Relaxed structures from a DFT study of Sb substituting for Si at the coincidence interface of B20 CoSi(001) with Ta-terminated WC-type TaN(0001)

They can include metastable forms and reference structures, such as a clean host or a free molecule. Learned potentials proposed many of the starting structures, and made any amorphous part.

A periodic cell (Co80N63SbSi79Ta84), relaxed in r2SCAN with the first 74 atoms held:
307
Lattice="8.7644 0 0 -4.3822 17.5288 0 -0.3116 -1.0505 22.454" pbc="T T T"
Co 3.882 3.992 0.503
Co -0.502 4.121 0.508
Co 3.947 8.681 0.545
Co -0.561 8.758 0.528
Si 7.466 1.862 0.631
Si 3.067 6.29 0.577
Si -1.336 6.476 0.585
Si 2.982 1.716 0.663
Si 3.086 10.933 0.671
Si -1.466 11.014 0.71
Co -0.606 13.179 0.732
Co -0.593 17.106 0.742
Co 4.016 17.264 0.721
Co 4.055 13.082 0.756
Si 3.081 15.164 0.82
Si 1.692 13.062 0.906
Si -1.637 15.138 0.925
Si 1.684 17.248 0.906
Si 1.688 8.6 0.998
Si 1.69 4.043 1.128
Si 6.053 4.155 1.085
Co 0.833 6.434 1.306
Co 5.19 6.435 1.349
Si 6.054 8.641 1.275
Co 0.816 10.894 1.315
Co 5.2 1.917 1.366
Co 0.803 1.946 1.489
Co 0.853 15.151 1.524
Si -2.711 17.23 1.525
Co 5.17 10.843 1.577
Si -2.705 12.961 1.594
Co -3.662 15.147 1.78
N -0.018 4.941 19.437
N -0.019 -0.039 19.543
N 2.909 -0.026 19.532
N 5.828 0.007 19.532
N 7.292 2.448 19.5
N 1.429 2.474 19.473
N 4.379 2.505 19.486
N 2.913 4.954 19.464
N 5.825 4.983 19.461
N -1.473 7.415 19.494
N 1.437 7.44 19.463
N 4.38 7.473 19.518
N 0.001 9.927 19.483
N 2.921 9.933 19.542
N -2.922 9.959 19.544
N -1.463 12.439 19.6
N 1.44 12.474 19.552
N 4.381 12.469 19.633
N -2.93 14.991 19.624
N 0.008 15.025 19.561
N 2.909 14.967 19.618
Ta -1.467 4.138 20.834
Ta 2.89 1.722 20.862
Ta 2.886 6.648 20.875
Ta -1.422 9.074 20.869
Ta 4.372 -0.806 21.004
Ta 7.263 -0.847 20.96
Ta 0.023 1.628 21.005
Ta 5.803 1.726 21.044
Ta 1.437 4.118 21.017
Ta 4.364 4.226 20.956
Ta 0.008 6.552 20.969
Ta 5.821 6.644 21.05
Ta 1.441 9.048 21.025
Ta 4.381 9.159 21.033
Ta 0.008 11.543 21.02
Ta 2.894 11.606 20.99
Ta -1.439 14.159 20.99
Ta 1.46 -0.855 21.132
Ta 1.414 14.095 21.057
Ta -2.907 11.592 21.153
Ta 4.412 14.145 21.185
Co -1.405 5.436 2.613
Co 2.989 5.398 2.643
Co 7.333 0.995 2.728
Si 3.88 3.239 2.727
Si -0.538 3.277 2.728
Si -0.496 7.727 2.706
Si 3.854 7.704 2.715
Co 2.945 9.839 2.702
Co -1.389 9.889 2.742
Co 3.016 1.012 2.817
Si -0.47 12.102 2.862
Si 3.821 12.08 2.908
Co 2.936 14.161 2.88
Si -0.49 16.391 2.939
Co -1.391 14.209 2.977
Si 3.791 16.439 2.959
Si 0.844 5.483 3.454
Si 5.235 5.48 3.47
Si 0.837 9.893 3.525
Si 0.824 1.08 3.63
Si 5.237 1.056 3.575
Co 1.731 3.222 3.593
Co 6.105 3.218 3.568
Co 1.72 7.644 3.574
Co 6.116 7.646 3.571
Si 5.226 9.874 3.621
Si 0.845 14.222 3.702
Co -2.655 12.003 3.778
Co 1.705 11.998 3.772
Si -3.561 14.231 3.818
Co -2.664 16.37 3.821
Co 1.706 16.353 3.796
Co -0.482 4.17 4.828
Co 3.924 4.161 4.831
Si -1.342 6.313 4.87
Si 3.034 6.306 4.858
Co 3.906 8.542 4.884
Co -0.481 8.557 4.875
Co 3.913 -0.218 5.029
Co 8.272 -0.214 5.028
Si 3.027 1.919 4.968
Si 7.403 1.924 4.955
Si -1.334 10.679 5.039
Si 3.025 10.666 5.027
Co -0.474 12.907 5.07
Co 3.888 12.898 5.073
Si -1.351 15.064 5.144
Si 3.013 15.052 5.136
Si 1.645 4.128 5.679
Si 6.059 4.112 5.694
Co 0.774 6.361 5.73
Co 5.185 6.366 5.729
Si 1.654 8.494 5.735
Co 0.772 1.98 5.816
Co 5.192 1.968 5.81
Si 6.062 8.491 5.762
Si 1.632 -0.263 5.892
Si 6.035 -0.276 5.884
Co 0.781 10.71 5.901
Co 5.166 10.719 5.91
Si -2.719 12.849 5.934
Si 1.659 12.848 5.926
Co -3.618 15.112 6.013
Co 0.786 15.101 5.981
Si 3.862 3.296 7.035
Co -1.396 5.426 6.996
Co 2.971 5.434 6.968
Co 2.954 1.074 7.123
Co 7.358 1.082 7.114
Si 3.866 7.658 7.099
Co 2.958 9.772 7.137
Si -0.539 3.304 7.155
Si -0.541 7.639 7.168
Co -1.405 9.769 7.16
Si -0.531 12.005 7.306
Si 3.843 12.002 7.314
Co -1.413 14.179 7.262
Co 2.967 14.171 7.265
Si -0.54 16.451 7.266
Si 3.844 16.498 7.317
Si 5.271 5.497 7.829
Co 1.699 3.288 7.888
Si 0.791 5.461 7.863
Co 1.673 7.594 7.933
Si 0.78 1.181 8.019
Si 5.235 1.157 7.978
Co 6.138 3.239 7.981
Co 6.126 7.568 8.025
Si 0.81 9.79 8.021
Si 5.247 9.825 8.018
Co 1.696 11.923 8.142
Si -3.533 14.218 8.121
Si 0.808 14.228 8.099
Co 1.705 16.437 8.145
Co -2.702 16.454 8.14
Co -2.649 11.95 8.177
Co 3.966 4.215 9.056
Si 3.021 6.296 9.211
Co 3.913 8.515 9.241
Co 3.888 -0.099 9.311
Si 3.011 2.037 9.305
Co -0.532 4.23 9.338
Co -0.501 8.477 9.405
Co 8.269 0.013 9.55
Co 3.905 12.817 9.498
Co -0.491 12.926 9.46
Si -1.353 15.146 9.517
Si 3.02 10.572 9.633
Si -1.352 10.667 9.727
Si 1.952 4.245 9.933
Si -1.378 6.322 9.872
Sb 3.032 15.101 9.866
Si 7.377 2.144 9.953
Si 5.992 4.28 10.025
Co 5.034 2.174 10.121
Co 0.919 6.224 10.069
Co 5.018 6.342 10.079
Si 1.78 8.314 10.09
Si 5.952 0.007 10.212
Si 1.754 0.056 10.177
Co 0.915 2.26 10.152
Si 5.992 8.407 10.153
Co 0.828 10.476 10.297
Co 5.208 10.63 10.295
Si 1.59 12.681 10.261
Si -2.699 12.953 10.251
Co 0.652 15.219 10.32
Co -3.384 15.259 10.344
Ta 4.344 4.157 12.113
Ta 2.896 6.633 12.132
Ta 2.903 1.6 12.162
Ta 7.324 4.064 12.242
Ta 4.335 9.14 12.238
Ta -1.446 9.244 12.229
Ta -1.444 14.175 12.248
Ta -0.019 1.532 12.283
Ta 5.845 1.61 12.34
Ta 1.403 4.144 12.304
Ta -0.035 6.672 12.274
Ta 5.875 6.652 12.294
Ta 2.939 11.635 12.261
Ta 0.001 11.745 12.32
Ta 2.919 16.608 12.326
Ta -0.014 16.687 12.297
Ta 1.464 9.228 12.399
Ta -2.938 11.662 12.448
Ta 4.38 14.081 12.363
Ta 1.481 14.167 12.411
Ta -2.962 16.604 12.453
N 1.446 2.427 13.705
N 4.361 2.461 13.681
N -0.033 4.999 13.733
N 2.908 4.977 13.664
N 5.83 4.952 13.676
N -1.471 7.518 13.735
N 1.449 7.479 13.724
N 4.378 7.476 13.709
N -0.015 -0.081 13.839
N 5.83 -0.071 13.784
N 2.907 -0.048 13.778
N 7.306 2.454 13.759
N -0.019 10.021 13.777
N 2.932 9.988 13.784
N 5.832 9.965 13.769
N -1.464 12.507 13.82
N 1.453 12.472 13.812
N -2.926 14.939 13.82
N -0.009 14.996 13.785
N 2.933 14.961 13.846
N 4.386 12.462 13.859
Ta 2.909 1.628 15.149
Ta 1.446 4.13 15.143
Ta 4.367 4.132 15.11
Ta 7.289 4.131 15.148
Ta 2.913 6.638 15.125
Ta -0.011 1.621 15.192
Ta 5.828 1.623 15.187
Ta -0.013 6.648 15.159
Ta 5.83 6.638 15.154
Ta -1.47 9.147 15.182
Ta 1.453 9.143 15.207
Ta 4.376 9.137 15.188
Ta 2.917 11.645 15.235
Ta -0.008 11.653 15.232
Ta -1.463 14.149 15.239
Ta 2.911 16.643 15.238
Ta -0.011 16.651 15.215
Ta -2.924 11.644 15.266
Ta 1.455 14.145 15.258
Ta 4.377 14.138 15.274
Ta -2.928 16.64 15.257
N 1.449 2.463 16.607
N 4.368 2.468 16.599
N 7.29 2.456 16.618
N -0.009 4.963 16.591
N 2.91 4.964 16.576
N 5.824 4.966 16.584
N -1.475 7.464 16.61
N 1.453 7.465 16.606
N 4.372 7.467 16.607
N -0.007 9.973 16.647
N -0.011 -0.05 16.675
N 2.911 -0.043 16.655
N 5.831 -0.042 16.66
N 2.919 9.971 16.657
N 5.831 9.969 16.661
N -1.468 12.48 16.698
N 1.457 12.475 16.689
N 4.376 12.475 16.715
N -2.929 14.973 16.714
N -0.009 14.983 16.688
N 2.918 14.974 16.708
Ta 2.909 1.633 18.048
Ta -1.478 4.129 18.024
Ta 1.448 4.132 18.044
Ta 4.369 4.139 18.033
Ta -0.012 6.624 18.045
Ta 2.912 6.628 18.031
Ta -0.015 1.624 18.08
Ta 5.828 1.635 18.082
Ta 5.827 6.633 18.062
Ta -1.472 9.126 18.066
Ta 1.456 9.129 18.086
Ta 4.377 9.134 18.1
Ta -0.006 11.635 18.12
Ta 2.918 11.636 18.132
Ta -1.466 14.145 18.15
Ta 1.453 14.147 18.147
Ta -2.933 16.652 18.149
Ta -0.01 16.664 18.113
Ta 2.91 16.652 18.122
Ta -2.928 11.639 18.165
Ta 4.376 14.142 18.19

A periodic cell (Co80N63SbSi79Ta84), relaxed in r2SCAN with the first 74 atoms held:
307
Lattice="8.7644 0 0 -4.3822 17.5288 0 -0.3116 -1.0505 22.454" pbc="T T T"
Co 3.882 3.992 0.503
Co -0.502 4.121 0.508
Co 3.947 8.681 0.545
Co -0.561 8.758 0.528
Si 7.466 1.862 0.631
Si 3.067 6.29 0.577
Si -1.336 6.476 0.585
Si 2.982 1.716 0.663
Si 3.086 10.933 0.671
Si -1.466 11.014 0.71
Co -0.606 13.179 0.732
Co -0.593 17.106 0.742
Co 4.016 17.264 0.721
Co 4.055 13.082 0.756
Si 3.081 15.164 0.82
Si 1.692 13.062 0.906
Si -1.637 15.138 0.925
Si 1.684 17.248 0.906
Si 1.688 8.6 0.998
Si 1.69 4.043 1.128
Si 6.053 4.155 1.085
Co 0.833 6.434 1.306
Co 5.19 6.435 1.349
Si 6.054 8.641 1.275
Co 0.816 10.894 1.315
Co 5.2 1.917 1.366
Co 0.803 1.946 1.489
Co 0.853 15.151 1.524
Si -2.711 17.23 1.525
Co 5.17 10.843 1.577
Si -2.705 12.961 1.594
Co -3.662 15.147 1.78
N -0.018 4.941 19.437
N -0.019 -0.039 19.543
N 2.909 -0.026 19.532
N 5.828 0.007 19.532
N 7.292 2.448 19.5
N 1.429 2.474 19.473
N 4.379 2.505 19.486
N 2.913 4.954 19.464
N 5.825 4.983 19.461
N -1.473 7.415 19.494
N 1.437 7.44 19.463
N 4.38 7.473 19.518
N 0.001 9.927 19.483
N 2.921 9.933 19.542
N -2.922 9.959 19.544
N -1.463 12.439 19.6
N 1.44 12.474 19.552
N 4.381 12.469 19.633
N -2.93 14.991 19.624
N 0.008 15.025 19.561
N 2.909 14.967 19.618
Ta -1.467 4.138 20.834
Ta 2.89 1.722 20.862
Ta 2.886 6.648 20.875
Ta -1.422 9.074 20.869
Ta 4.372 -0.806 21.004
Ta 7.263 -0.847 20.96
Ta 0.023 1.628 21.005
Ta 5.803 1.726 21.044
Ta 1.437 4.118 21.017
Ta 4.364 4.226 20.956
Ta 0.008 6.552 20.969
Ta 5.821 6.644 21.05
Ta 1.441 9.048 21.025
Ta 4.381 9.159 21.033
Ta 0.008 11.543 21.02
Ta 2.894 11.606 20.99
Ta -1.439 14.159 20.99
Ta 1.46 -0.855 21.132
Ta 1.414 14.095 21.057
Ta -2.907 11.592 21.153
Ta 4.412 14.145 21.185
Co -1.401 5.439 2.613
Co 2.991 5.401 2.643
Co 7.34 0.999 2.732
Si 3.884 3.243 2.728
Si -0.534 3.28 2.73
Si -0.493 7.734 2.703
Si 3.857 7.711 2.712
Co 2.947 9.847 2.701
Co -1.386 9.897 2.74
Co 3.02 1.015 2.818
Si -0.466 12.111 2.862
Si 3.826 12.088 2.907
Co 2.939 14.168 2.881
Si -0.483 16.396 2.941
Co -1.385 14.215 2.977
Si 3.798 16.445 2.964
Si 0.849 5.491 3.454
Si 5.24 5.488 3.469
Si 0.841 9.907 3.522
Si 0.829 1.086 3.636
Si 5.244 1.062 3.577
Co 1.735 3.227 3.597
Co 6.111 3.223 3.575
Co 1.723 7.656 3.57
Co 6.12 7.657 3.567
Si 5.232 9.888 3.62
Si 0.85 14.233 3.705
Co -2.651 12.018 3.779
Co 1.709 12.013 3.769
Si -3.554 14.241 3.818
Co -2.656 16.377 3.822
Co 1.714 16.361 3.802
Co -0.475 4.183 4.83
Co 3.929 4.172 4.831
Si -1.335 6.329 4.864
Si 3.039 6.319 4.851
Co -0.475 8.574 4.869
Co 3.91 8.558 4.875
Co 3.929 -0.214 5.032
Co 8.282 -0.209 5.041
Si 3.038 1.927 4.965
Si 7.411 1.929 4.966
Si -1.327 10.7 5.034
Si 3.032 10.686 5.021
Co -0.468 12.925 5.074
Co 3.896 12.914 5.072
Si 3.024 15.063 5.139
Si -1.341 15.073 5.152
Si 1.653 4.14 5.683
Si 6.064 4.131 5.692
Co 0.783 6.383 5.724
Co 5.189 6.388 5.718
Si 1.661 8.52 5.725
Co 0.779 1.988 5.828
Co 5.202 1.976 5.811
Si 6.07 8.516 5.754
Si 1.647 -0.258 5.893
Si 6.055 -0.271 5.899
Co 0.785 10.738 5.895
Co 5.172 10.746 5.902
Si -2.711 12.873 5.941
Si 1.667 12.867 5.925
Co -3.602 15.124 6.012
Co 0.8 15.108 5.99
Si 3.87 3.317 7.034
Co -1.387 5.461 6.988
Co 2.978 5.458 6.964
Co 2.984 1.081 7.112
Co 7.383 1.086 7.142
Si -0.52 3.351 7.136
Si 3.876 7.692 7.081
Co 2.963 9.807 7.125
Si -0.531 7.673 7.162
Co -1.394 9.801 7.15
Si -0.523 12.036 7.318
Si 3.858 12.038 7.324
Co -1.415 14.195 7.284
Co 2.974 14.189 7.271
Si -0.52 16.444 7.271
Si 3.852 16.46 7.35
Si 5.274 5.538 7.82
Co 1.707 3.309 7.901
Si 0.811 5.509 7.863
Co 1.682 7.638 7.919
Si 0.834 1.148 8.017
Si 5.23 1.156 7.966
Co 6.128 3.285 7.964
Co 6.136 7.61 8.013
Si 0.816 9.834 8.015
Si 5.264 9.868 8.003
Co 1.71 11.963 8.144
Si 0.848 14.243 8.128
Si -3.563 14.266 8.144
Co -2.668 16.445 8.139
Co -2.649 11.987 8.187
Co 1.742 16.398 8.168
Co 3.974 4.25 9.054
Si 3.028 6.337 9.183
Co 3.932 8.568 9.205
Co 3.917 -0.112 9.312
Si 3.046 2.041 9.278
Co -0.489 4.353 9.342
Co -0.493 8.534 9.408
Co -0.491 12.957 9.48
Co 3.873 12.957 9.504
Co 8.305 -0.209 9.555
Si 3.035 10.641 9.608
Si -1.359 15.171 9.594
Si -1.342 10.717 9.757
Sb 7.431 2.093 9.863
Si 1.972 4.293 9.949
Si -1.368 6.407 9.872
Si 3.008 15.095 9.852
Si 5.976 4.394 10.05
Co 5.001 2.193 10.145
Co 0.953 6.316 10.092
Co 5.001 6.418 10.069
Si 1.833 8.398 10.052
Si 5.993 8.46 10.14
Si 5.946 -0.162 10.227
Si 1.8 0.028 10.173
Co 1.046 2.249 10.173
Si 1.637 12.801 10.246
Si -2.728 12.979 10.25
Co 0.855 10.53 10.279
Co 5.2 10.673 10.282
Co -3.5 15.249 10.33
Co 0.744 15.171 10.311
Ta 4.338 4.149 12.126
Ta 2.893 6.612 12.135
Ta 2.902 1.59 12.176
Ta 4.321 9.131 12.219
Ta -1.449 9.239 12.231
Ta 0 1.518 12.324
Ta 5.831 1.573 12.341
Ta 1.389 4.134 12.311
Ta 7.304 4.065 12.273
Ta -0.053 6.642 12.284
Ta 5.87 6.638 12.287
Ta 2.924 11.628 12.252
Ta 0.003 11.741 12.311
Ta 4.358 14.072 12.33
Ta -1.457 14.163 12.251
Ta 2.935 16.565 12.293
Ta -0.025 16.668 12.294
Ta 1.45 9.211 12.385
Ta -2.94 11.655 12.442
Ta 1.482 14.167 12.422
Ta -2.972 16.591 12.441
N 1.446 2.419 13.718
N 4.359 2.449 13.688
N 5.822 4.944 13.687
N -0.041 4.985 13.749
N 2.902 4.968 13.672
N -1.478 7.509 13.736
N 1.441 7.467 13.719
N 4.369 7.468 13.7
N -0.015 -0.096 13.84
N 2.901 -0.06 13.777
N 5.826 -0.093 13.779
N 7.298 2.438 13.769
N -0.023 10.016 13.772
N 2.922 9.977 13.769
N 5.826 9.959 13.762
N -1.467 12.499 13.816
N 1.45 12.464 13.81
N 4.381 12.455 13.848
N -2.933 14.928 13.812
N -0.016 14.984 13.789
N 2.932 14.951 13.843
Ta 4.363 4.123 15.116
Ta 2.908 6.632 15.124
Ta -0.015 1.61 15.2
Ta 2.908 1.618 15.155
Ta 5.825 1.611 15.188
Ta 1.443 4.123 15.151
Ta 7.284 4.121 15.158
Ta -0.018 6.641 15.163
Ta 5.824 6.633 15.154
Ta -1.475 9.141 15.18
Ta 1.448 9.137 15.2
Ta 4.371 9.131 15.18
Ta -0.011 11.647 15.229
Ta 2.914 11.637 15.228
Ta -1.468 14.141 15.237
Ta -0.015 16.642 15.214
Ta 2.908 16.633 15.234
Ta -2.929 11.637 15.261
Ta 1.452 14.136 15.26
Ta 4.375 14.13 15.266
Ta -2.931 16.631 15.255
N 7.287 2.449 16.622
N 1.447 2.457 16.612
N 4.366 2.462 16.601
N -0.012 4.958 16.596
N 2.907 4.96 16.578
N 5.82 4.962 16.588
N -1.479 7.461 16.61
N 1.45 7.461 16.605
N 4.369 7.464 16.605
N -0.009 9.968 16.644
N -0.013 -0.058 16.676
N 2.909 -0.05 16.656
N 5.829 -0.049 16.659
N 2.916 9.966 16.652
N 5.828 9.964 16.657
N -1.471 12.474 16.696
N 1.455 12.469 16.687
N 4.374 12.47 16.711
N -2.932 14.967 16.712
N -0.012 14.977 16.688
N 2.917 14.969 16.706
Ta 2.908 1.63 18.05
Ta -1.48 4.126 18.027
Ta 1.447 4.129 18.047
Ta 4.368 4.136 18.035
Ta -0.014 6.622 18.046
Ta 2.91 6.627 18.031
Ta -0.017 1.621 18.082
Ta 5.826 1.631 18.083
Ta 5.825 6.631 18.062
Ta -1.473 9.124 18.065
Ta 1.455 9.127 18.084
Ta 4.375 9.132 18.097
Ta -0.007 11.633 18.119
Ta 2.916 11.633 18.129
Ta -1.467 14.142 18.149
Ta 1.452 14.143 18.146
Ta -2.934 16.648 18.148
Ta 2.908 16.648 18.121
Ta -0.011 16.66 18.112
Ta -2.93 11.636 18.162
Ta 4.375 14.139 18.188

A periodic cell (Co80N63SbSi79Ta84), relaxed in r2SCAN with the first 74 atoms held:
307
Lattice="8.7644 0 0 -4.3822 17.5288 0 -0.3116 -1.0505 22.454" pbc="T T T"
Co 3.882 3.992 0.503
Co -0.502 4.121 0.508
Co 3.947 8.681 0.545
Co -0.561 8.758 0.528
Si 7.466 1.862 0.631
Si 3.067 6.29 0.577
Si -1.336 6.476 0.585
Si 2.982 1.716 0.663
Si 3.086 10.933 0.671
Si -1.466 11.014 0.71
Co -0.606 13.179 0.732
Co -0.593 17.106 0.742
Co 4.016 17.264 0.721
Co 4.055 13.082 0.756
Si 3.081 15.164 0.82
Si 1.692 13.062 0.906
Si -1.637 15.138 0.925
Si 1.684 17.248 0.906
Si 1.688 8.6 0.998
Si 1.69 4.043 1.128
Si 6.053 4.155 1.085
Co 0.833 6.434 1.306
Co 5.19 6.435 1.349
Si 6.054 8.641 1.275
Co 0.816 10.894 1.315
Co 5.2 1.917 1.366
Co 0.803 1.946 1.489
Co 0.853 15.151 1.524
Si -2.711 17.23 1.525
Co 5.17 10.843 1.577
Si -2.705 12.961 1.594
Co -3.662 15.147 1.78
N -0.018 4.941 19.437
N -0.019 -0.039 19.543
N 2.909 -0.026 19.532
N 5.828 0.007 19.532
N 7.292 2.448 19.5
N 1.429 2.474 19.473
N 4.379 2.505 19.486
N 2.913 4.954 19.464
N 5.825 4.983 19.461
N -1.473 7.415 19.494
N 1.437 7.44 19.463
N 4.38 7.473 19.518
N 0.001 9.927 19.483
N 2.921 9.933 19.542
N -2.922 9.959 19.544
N -1.463 12.439 19.6
N 1.44 12.474 19.552
N 4.381 12.469 19.633
N -2.93 14.991 19.624
N 0.008 15.025 19.561
N 2.909 14.967 19.618
Ta -1.467 4.138 20.834
Ta 2.89 1.722 20.862
Ta 2.886 6.648 20.875
Ta -1.422 9.074 20.869
Ta 4.372 -0.806 21.004
Ta 7.263 -0.847 20.96
Ta 0.023 1.628 21.005
Ta 5.803 1.726 21.044
Ta 1.437 4.118 21.017
Ta 4.364 4.226 20.956
Ta 0.008 6.552 20.969
Ta 5.821 6.644 21.05
Ta 1.441 9.048 21.025
Ta 4.381 9.159 21.033
Ta 0.008 11.543 21.02
Ta 2.894 11.606 20.99
Ta -1.439 14.159 20.99
Ta 1.46 -0.855 21.132
Ta 1.414 14.095 21.057
Ta -2.907 11.592 21.153
Ta 4.412 14.145 21.185
Co -1.402 5.439 2.614
Co 2.991 5.401 2.644
Co 7.336 1 2.73
Si 3.883 3.243 2.728
Si -0.535 3.281 2.73
Si -0.493 7.732 2.706
Si 3.857 7.709 2.714
Co 2.947 9.845 2.703
Co -1.386 9.895 2.742
Co 3.018 1.017 2.818
Si -0.469 12.111 2.861
Si 3.823 12.088 2.905
Co 2.936 14.169 2.88
Si -0.488 16.399 2.94
Co -1.391 14.217 2.977
Si 3.795 16.446 2.961
Si 0.847 5.489 3.455
Si 5.24 5.485 3.471
Si 0.84 9.904 3.526
Si 0.826 1.088 3.633
Si 5.239 1.064 3.578
Co 1.734 3.228 3.595
Co 6.109 3.223 3.573
Co 1.724 7.651 3.574
Co 6.12 7.653 3.573
Si 5.232 9.886 3.622
Si 0.846 14.238 3.702
Co -2.652 12.019 3.781
Co 1.705 12.013 3.771
Si -3.558 14.246 3.818
Co -2.662 16.384 3.82
Co 1.708 16.367 3.794
Co -0.477 4.178 4.832
Co 3.931 4.168 4.833
Si -1.335 6.322 4.873
Si 3.041 6.314 4.856
Co -0.473 8.569 4.875
Co 3.914 8.552 4.881
Co 3.919 -0.206 5.033
Co 8.276 -0.205 5.033
Si 3.033 1.928 4.971
Si 7.407 1.931 4.962
Si -1.329 10.698 5.036
Si 3.03 10.684 5.017
Co -0.476 12.935 5.067
Co 3.888 12.919 5.066
Si -1.348 15.088 5.148
Si 3.016 15.073 5.132
Si 1.649 4.136 5.682
Si 6.067 4.119 5.699
Co 0.782 6.372 5.731
Co 5.195 6.375 5.729
Si 1.662 8.508 5.73
Co 0.776 1.99 5.82
Co 5.199 1.974 5.817
Si 6.072 8.508 5.763
Si 6.044 -0.265 5.891
Si 1.637 -0.244 5.896
Co 0.782 10.734 5.901
Co 5.17 10.748 5.901
Si -2.722 12.89 5.935
Si 1.659 12.878 5.917
Co -3.614 15.146 6.006
Co 0.789 15.128 5.985
Si 3.867 3.301 7.037
Co -1.385 5.439 7.001
Co 2.979 5.44 6.965
Co 2.962 1.086 7.129
Co 7.362 1.084 7.128
Si 3.88 7.667 7.086
Co -1.389 9.795 7.148
Co 2.981 9.796 7.119
Si -0.533 3.314 7.157
Si -0.524 7.659 7.169
Si -0.526 12.087 7.282
Si 3.847 12.058 7.307
Co -1.431 14.231 7.273
Co 2.96 14.211 7.261
Si -0.534 16.467 7.286
Si 3.841 16.485 7.358
Si 5.28 5.504 7.83
Co 1.702 3.296 7.896
Si 0.801 5.474 7.869
Co 1.698 7.601 7.926
Si 0.779 1.186 8.025
Si 5.241 1.157 7.99
Co 6.145 3.241 7.984
Co 6.147 7.582 8.03
Si 0.861 9.798 8.009
Si 5.242 9.853 7.992
Co 1.69 11.989 8.128
Si -3.58 14.306 8.133
Si 0.845 14.287 8.121
Co -2.683 12.038 8.164
Co 1.732 16.431 8.171
Co -2.693 16.479 8.151
Co 3.971 4.215 9.057
Si 3.035 6.297 9.2
Co 3.945 8.516 9.21
Co 3.888 -0.084 9.344
Si 3.014 2.047 9.314
Co -0.518 4.234 9.342
Co -0.428 8.437 9.423
Co 8.24 -0.04 9.535
Si 3.06 10.637 9.502
Co 3.846 12.995 9.477
Co -0.5 13.092 9.481
Si -1.381 15.252 9.634
Sb -1.3 10.739 9.828
Si 2.984 15.15 9.828
Si 7.379 2.124 9.922
Si 1.958 4.258 9.939
Si -1.362 6.315 9.855
Si 6.001 4.274 10.026
Co 5.043 2.171 10.128
Co 0.942 6.249 10.083
Co 5.022 6.325 10.075
Si 1.866 8.331 10.092
Si 5.983 -0.038 10.206
Si 1.717 0.08 10.177
Co 0.909 2.269 10.153
Si 5.972 8.358 10.182
Si 1.638 12.813 10.24
Co 1.023 10.489 10.282
Co 5.105 10.645 10.295
Si -2.809 13.078 10.254
Co 0.752 15.228 10.321
Co -3.554 15.313 10.332
Ta 4.342 4.146 12.114
Ta 2.895 6.617 12.142
Ta 2.903 1.589 12.159
Ta 7.323 4.047 12.242
Ta 4.317 9.132 12.244
Ta 2.928 11.631 12.249
Ta -1.448 14.162 12.247
Ta -0.019 1.515 12.276
Ta 5.848 1.587 12.331
Ta 1.399 4.133 12.307
Ta 5.867 6.63 12.302
Ta -0.047 6.651 12.283
Ta -1.479 9.199 12.286
Ta 0.027 11.737 12.334
Ta 4.353 14.078 12.339
Ta 2.93 16.569 12.276
Ta -0.01 16.678 12.286
Ta 1.445 9.213 12.401
Ta -2.943 11.664 12.441
Ta 1.484 14.169 12.418
Ta -2.963 16.591 12.443
N 1.444 2.416 13.703
N 4.362 2.449 13.677
N 5.827 4.937 13.681
N -0.036 4.985 13.739
N 2.906 4.964 13.668
N 1.442 7.462 13.728
N 4.371 7.464 13.714
N -0.011 -0.097 13.825
N 2.907 -0.058 13.77
N 5.83 -0.086 13.773
N 7.306 2.439 13.756
N -1.479 7.503 13.753
N -0.022 10.012 13.79
N 2.922 9.979 13.779
N 5.819 9.96 13.778
N -1.464 12.498 13.814
N 1.457 12.467 13.817
N 4.382 12.456 13.85
N -2.93 14.928 13.813
N -0.014 14.986 13.785
N 2.931 14.954 13.839
Ta 2.909 1.618 15.146
Ta 1.445 4.12 15.145
Ta 4.366 4.12 15.11
Ta 7.287 4.12 15.149
Ta 2.909 6.628 15.128
Ta -0.012 1.61 15.186
Ta 5.828 1.612 15.181
Ta -0.016 6.637 15.165
Ta 5.825 6.628 15.161
Ta -1.475 9.141 15.195
Ta 1.448 9.136 15.209
Ta 4.37 9.131 15.191
Ta -0.009 11.648 15.236
Ta 2.916 11.639 15.232
Ta -1.465 14.142 15.236
Ta -0.012 16.644 15.21
Ta 2.911 16.637 15.226
Ta -2.927 11.639 15.263
Ta 1.454 14.139 15.259
Ta 4.377 14.132 15.267
Ta -2.928 16.632 15.251
N 7.29 2.448 16.616
N 1.448 2.455 16.606
N 4.368 2.461 16.597
N -0.011 4.955 16.593
N 2.909 4.957 16.577
N 5.823 4.958 16.586
N -1.478 7.458 16.615
N 1.45 7.458 16.609
N 4.369 7.462 16.61
N -0.012 -0.056 16.67
N 2.911 -0.049 16.652
N 5.831 -0.048 16.655
N -0.009 9.968 16.65
N 2.917 9.967 16.657
N 5.828 9.966 16.663
N -1.47 12.476 16.698
N 1.456 12.471 16.689
N 4.375 12.471 16.712
N -2.93 14.969 16.71
N -0.011 14.979 16.686
N 2.918 14.971 16.704
Ta 2.909 1.629 18.047
Ta -1.479 4.125 18.024
Ta 1.448 4.128 18.044
Ta 4.368 4.135 18.033
Ta -0.013 6.62 18.047
Ta 2.911 6.625 18.033
Ta -0.016 1.62 18.078
Ta 5.828 1.631 18.079
Ta 5.826 6.629 18.064
Ta -1.473 9.123 18.069
Ta 1.455 9.127 18.088
Ta 4.375 9.132 18.101
Ta -0.007 11.634 18.121
Ta 2.917 11.634 18.131
Ta -1.466 14.144 18.149
Ta 1.453 14.145 18.146
Ta -2.933 16.649 18.146
Ta 2.909 16.649 18.119
Ta -0.01 16.662 18.11
Ta -2.93 11.637 18.164
Ta 4.376 14.14 18.188
